Relaxed crystal structures

PtSnSi (R-3m), relaxed in r2SCAN:
{"group": "R-3m", "cell": {"a": 3.932, "c": 26.638}, "sites": [["Pt", "6c", 0, 0, 0.1055], ["Sn", "6c", 0, 0, 0.377], ["Si", "6c", 0, 0, 0.1969]]}

PtSnSi (F-43m), relaxed in r2SCAN:
{"group": "F-43m", "cell": {"a": 6.164}, "sites": [["Pt", "4c", 0.25, 0.25, 0.25], ["Sn", "4a", 0, 0, 0], ["Si", "4b", 0.5, 0.5, 0.5]]}

Y2Pt4AlSi3 (P-4m2), relaxed in r2SCAN:
{"group": "P-4m2", "cell": {"a": 4.151, "c": 10.083}, "sites": [["Y", "2g", 0, 0.5, 0.2492], ["Pt", "1a", 0, 0, 0], ["Pt", "1b", 0.5, 0.5, 0], ["Pt", "2g", 0, 0.5, 0.6342], ["Al", "1c", 0.5, 0.5, 0.5], ["Si", "1d", 0, 0, 0.5], ["Si", "2g", 0, 0.5, 0.868]]}

Pt7SnSi2 (I4/mmm), relaxed in r2SCAN:
{"group": "I4/mmm", "cell": {"a": 3.98, "c": 19.929}, "sites": [["Pt", "2a", 0, 0, 0], ["Pt", "4d", 0, 0.5, 0.25], ["Pt", "8g", 0, 0.5, 0.1056], ["Sn", "2b", 0, 0, 0.5], ["Si", "4e", 0, 0, 0.1759]]}

KPt3Si (P6/mmm), relaxed in r2SCAN:
{"group": "P6/mmm", "cell": {"a": 6.036, "c": 5.807}, "sites": [["K", "1a", 0, 0, 0], ["K", "1b", 0, 0, 0.5], ["Pt", "6i", 0.5, 0, 0.2689], ["Si", "2c", "1/3", "2/3", 0]]}

KPt3Si (P4mm), relaxed in r2SCAN:
{"group": "P4mm", "cell": {"a": 4.135, "c": 5.401}, "sites": [["K", "1b", 0.5, 0.5, 0.14], ["Pt", "2c", 0.5, 0, 0.6397], ["Pt", "1a", 0, 0, -0.0141], ["Si", "1a", 0, 0, 0.4133]]}
